Relaxed crystal structures

Zn5Te4S (Imm2), relaxed in r2SCANh:
{"group": "Imm2", "cell": {"a": 4.227, "b": 21.168, "c": 5.943}, "sites": [["Zn", "2a", 0, 0, 0], ["Zn", "4d", 0, 0.2006, 0.0505], ["Zn", "4d", 0, 0.4111, 0.0523], ["Te", "4d", 0, 0.0952, 0.2881], ["Te", "4d", 0, 0.3046, 0.2907], ["S", "2b", 0, 0.5, 0.2907]]}

As2Te2S (P21/c), relaxed in r2SCAN+rVV10:
{"group": "P2_1/n", "cell": {"a": 12.231, "b": 10.745, "c": 4.382, "beta": 90.3}, "sites": [["As", "4e", 0.2484, 0.1977, 1.0543], ["As", "4e", 0.4846, 0.3207, 0.5411], ["Te", "4e", 0.3965, 0.1047, 0.6784], ["Te", "4e", 0.3372, 0.418, 0.1652], ["S", "4e", 0.1143, 0.2682, 0.7287]]}
